Relaxed crystal structures

CoSnNbO6 (P-31m), relaxed in r2SCAN+U+rVV10:
{"group": "P-31m", "cell": {"a": 5.009, "c": 8.743}, "sites": [["Co", "2c", "1/3", "2/3", 0], ["Sn", "2d", "1/3", "2/3", 0.5], ["Nb", "2e", 0, 0, 0.223], ["O", "6k", 0.3255, 0, 0.3699], ["O", "6k", 0.3373, 0, 0.887]]}

CoSnNbO6 (P42nm), relaxed in r2SCAN+U+rVV10:
{"group": "P4_2nm", "cell": {"a": 4.615, "c": 9.112}, "sites": [["Co", "2a", 0, 0, 0], ["Sn", "2a", 0, 0, 0.3318], ["Nb", "2a", 0, 0, 0.6648], ["O", "4c", 0.2939, 0.2939, 0.0062], ["O", "4c", 0.3128, 0.3128, 0.336], ["O", "4c", 0.3059, 0.3059, 0.6565]]}

CoSnNbO6 (Pnc2), relaxed in r2SCAN+U+rVV10:
{"group": "Pnc2", "cell": {"a": 5.05, "b": 4.67, "c": 16.92}, "sites": [["Co", "2a", 0, 0, 0.0573], ["Sn", "2a", 0, 0, 0.3882], ["Nb", "2a", 0, 0, 0.7229], ["Co", "2b", 0.5, 0, 0.2748], ["Sn", "2b", 0.5, 0, 0.6089], ["Nb", "2b", 0.5, 0, 0.9436], ["O", "4c", 0.1643, 0.2725, 0.1304], ["O", "4c", 0.1825, 0.2695, 0.4633], ["O", "4c", 0.1635, 0.2693, 0.794], ["O", "4c", 0.3269, 0.7294, 0.207], ["O", "4c", 0.3183, 0.7204, 0.5352], ["O", "4c", 0.3414, 0.7334, 0.8703]]}

CoSnNbO6 (Pnc2), no spin, relaxed in r2SCAN+U+rVV10:
{"group": "Pnc2", "cell": {"a": 5.047, "b": 4.54, "c": 16.69}, "sites": [["Co", "2a", 0, 0, 0.0573], ["Sn", "2a", 0, 0, 0.393], ["Nb", "2a", 0, 0, 0.7258], ["Co", "2b", 0.5, 0, 0.292], ["Sn", "2b", 0.5, 0, 0.6216], ["Nb", "2b", 0.5, 0, 0.9559], ["O", "4c", 0.1591, 0.2584, 0.1352], ["O", "4c", 0.17, 0.2761, 0.4735], ["O", "4c", 0.1798, 0.2697, 0.8013], ["O", "4c", 0.3262, 0.7373, 0.2167], ["O", "4c", 0.3176, 0.7247, 0.543], ["O", "4c", 0.349, 0.7282, 0.8767]]}

CoSnNbO6 (P-31c), relaxed in r2SCAN+U+rVV10:
{"group": "P-31c", "cell": {"a": 4.982, "c": 8.772}, "sites": [["Nb", "2b", 0, 0, 0], ["Sn", "2c", "1/3", "2/3", 0.25], ["Co", "2d", "2/3", "1/3", 0.25], ["O", "12i", 0.3427, 0.0216, 0.1277]]}

CoSnNbO6 (P321), relaxed in r2SCAN+U+rVV10:
{"group": "P321", "cell": {"a": 8.487, "c": 4.596}, "sites": [["Co", "1a", 0, 0, 0], ["Co", "2d", "1/3", "2/3", 0.5083], ["Sn", "3e", 0.3611, 0, 0], ["Nb", "3f", 0.6965, 0, 0.5], ["O", "6g", 0.1125, 0.8982, 0.7746], ["O", "6g", 0.4219, 0.54, 0.733], ["O", "6g", 0.226, 0.7778, 0.2793]]}

CoSnNbO6 (P21), relaxed in r2SCAN+U+rVV10:
{"group": "P2_1", "cell": {"a": 9.822, "b": 8.504, "c": 4.571, "beta": 89.94}, "sites": [["Co", "2a", 0.876, 0.0056, -0.0003], ["Co", "2a", 0.3746, 0.0005, 0.5062], ["Sn", "2a", 0.8568, 0.3573, -0.0032], ["Sn", "2a", 0.3875, 0.3161, 0.0051], ["Nb", "2a", 0.8906, 0.6917, 0.4973], ["Nb", "2a", 0.3606, 0.6472, 0.5035], ["O", "2a", 0.0352, 0.0158, 0.2349], ["O", "2a", 0.7946, 0.1637, 0.2266], ["O", "2a", 0.7961, 0.8425, 0.2283], ["O", "2a", 0.7149, -0.0021, 0.7742], ["O", "2a", 0.9537, 0.17, 0.7617], ["O", "2a", 0.9589, 0.8487, 0.7633], ["O", "2a", 0.5383, -0.0045, 0.2719], ["O", "2a", 0.2885, 0.1633, 0.2849], ["O", "2a", 0.299, 0.8358, 0.2828], ["O", "2a", 0.2117, 0.0179, 0.7179], ["O", "2a", 0.4666, 0.1523, 0.7345], ["O", "2a", 0.4445, 0.8289, 0.7351]]}

CoSnNbO6 (P2), relaxed in r2SCAN+U+rVV10:
{"group": "P2", "cell": {"a": 27.959, "b": 5.612, "c": 5.077, "beta": 90.84}, "sites": [["Co", "1a", 0, 0.145, 0], ["Co", "1b", 0, 0.8226, 0.5], ["Nb", "2e", 0.0805, 0.6578, -0.0054], ["Nb", "2e", 0.0826, 0.2964, 0.5005], ["Co", "2e", 0.1636, 0.1306, -0.0026], ["Co", "2e", 0.1621, 0.8119, 0.4906], ["Nb", "2e", 0.2423, 0.6411, -0.0158], ["Nb", "2e", 0.2461, 0.2802, 0.498], ["Co", "2e", 0.3321, 0.1297, -0.0007], ["Sn", "2e", 0.3294, 0.7937, 0.4917], ["Sn", "2e", 0.4131, 0.63, -0.0073], ["Sn", "2e", 0.413, 0.2773, 0.495], ["Sn", "1c", 0.5, 0.1291, 0], ["Sn", "1d", 0.5, 0.7774, 0.5], ["O", "2e", 0.0446, 0.3629, 0.1691], ["O", "2e", 0.0443, 0.6021, 0.668], ["O", "2e", 0.0375, 0.8632, 0.1625], ["O", "2e", 0.0375, 0.0981, 0.6629], ["O", "2e", 0.1255, 0.8634, 0.838], ["O", "2e", 0.1248, 0.0929, 0.3277], ["O", "2e", 0.1182, 0.364, 0.8237], ["O", "2e", 0.1192, 0.5978, 0.3296], ["O", "2e", 0.2069, 0.3422, 0.1555], ["O", "2e", 0.2074, 0.5763, 0.6619], ["O", "2e", 0.201, 0.8464, 0.1597], ["O", "2e", 0.2002, 0.0753, 0.6498], ["O", "2e", 0.289, 0.8428, 0.8299], ["O", "2e", 0.2888, 0.0759, 0.3226], ["O", "2e", 0.2819, 0.3428, 0.8133], ["O", "2e", 0.2813, 0.5685, 0.3149], ["O", "2e", 0.3727, 0.3439, 0.1582], ["O", "2e", 0.3738, 0.5574, 0.6609], ["O", "2e", 0.3669, 0.8547, 0.1614], ["O", "2e", 0.3671, 0.0593, 0.6722], ["O", "2e", 0.4604, 0.8517, 0.8239], ["O", "2e", 0.4601, 0.0551, 0.3242], ["O", "2e", 0.4532, 0.3534, 0.8244], ["O", "2e", 0.4528, 0.5538, 0.3234]]}

AlSnNbO6 (P321), no spin, relaxed in r2SCAN+U+rVV10:
{"group": "P321", "cell": {"a": 8.494, "c": 4.584}, "sites": [["Al", "1a", 0, 0, 0], ["Al", "2d", "1/3", "2/3", 0.5101], ["Sn", "3e", 0.3636, 0, 0], ["Nb", "3f", 0.6992, 0, 0.5], ["O", "6g", 0.113, 0.8996, 0.7737], ["O", "6g", 0.4215, 0.5409, 0.73], ["O", "6g", 0.226, 0.7763, 0.2795]]}

AlSnNbO6 (P2), no spin, relaxed in r2SCAN+U+rVV10:
{"group": "P2", "cell": {"a": 27.64, "b": 5.545, "c": 4.977, "beta": 90.85}, "sites": [["Al", "1a", 0, 0.145, 0], ["Al", "1b", 0, 0.8413, 0.5], ["Nb", "2e", 0.0802, 0.6733, -0.0038], ["Nb", "2e", 0.0803, 0.3125, 0.4964], ["Al", "2e", 0.1608, 0.1451, -0.007], ["Al", "2e", 0.1603, 0.8415, 0.4916], ["Nb", "2e", 0.2396, 0.6725, -0.0169], ["Nb", "2e", 0.2413, 0.3088, 0.4901], ["Al", "2e", 0.329, 0.1692, -0.0087], ["Sn", "2e", 0.3273, 0.8333, 0.4877], ["Sn", "2e", 0.411, 0.6701, -0.0057], ["Sn", "2e", 0.4104, 0.3125, 0.4881], ["Sn", "1c", 0.5, 0.1729, 0], ["Sn", "1d", 0.5, 0.8111, 0.5], ["O", "2e", 0.0426, 0.3709, 0.1618], ["O", "2e", 0.0426, 0.615, 0.662], ["O", "2e", 0.0359, 0.8801, 0.1742], ["O", "2e", 0.0359, 0.1059, 0.6742], ["O", "2e", 0.1247, 0.8791, 0.8187], ["O", "2e", 0.1245, 0.1059, 0.3185], ["O", "2e", 0.118, 0.3704, 0.8299], ["O", "2e", 0.1178, 0.615, 0.3302], ["O", "2e", 0.2032, 0.37, 0.1529], ["O", "2e", 0.203, 0.6131, 0.6506], ["O", "2e", 0.1966, 0.8809, 0.1691], ["O", "2e", 0.1968, 0.1023, 0.6677], ["O", "2e", 0.2853, 0.884, 0.8297], ["O", "2e", 0.2871, 0.1214, 0.3037], ["O", "2e", 0.2798, 0.3762, 0.8163], ["O", "2e", 0.2775, 0.6073, 0.316], ["O", "2e", 0.3688, 0.3888, 0.155], ["O", "2e", 0.3718, 0.6003, 0.6567], ["O", "2e", 0.3637, 0.908, 0.1537], ["O", "2e", 0.362, 0.1079, 0.6806], ["O", "2e", 0.4591, 0.8924, 0.8232], ["O", "2e", 0.4589, 0.0897, 0.3232], ["O", "2e", 0.4518, 0.3927, 0.8195], ["O", "2e", 0.452, 0.5892, 0.3209]]}

CoSnNbO6 (P21212), relaxed in r2SCAN+U+rVV10:
{"group": "P2_12_12", "cell": {"a": 4.534, "b": 4.787, "c": 17.596}, "sites": [["Co", "2a", 0, 0, 0.1971], ["Co", "2b", 0, 0.5, 0.1184], ["Sn", "2a", 0, 0, 0.3636], ["Sn", "2a", 0, 0, 0.5471], ["Nb", "2a", 0, 0, 0.735], ["Nb", "2b", 0, 0.5, 0.9489], ["O", "4c", 0.2079, 0.8269, 0.6398], ["O", "4c", 0.2095, 0.8206, 0.4548], ["O", "4c", 0.2267, 0.3324, 0.0397], ["O", "4c", 0.2301, 0.829, 0.2744], ["O", "4c", 0.2331, 0.8252, 0.1209], ["O", "4c", 0.2339, 0.325, 0.1951]]}
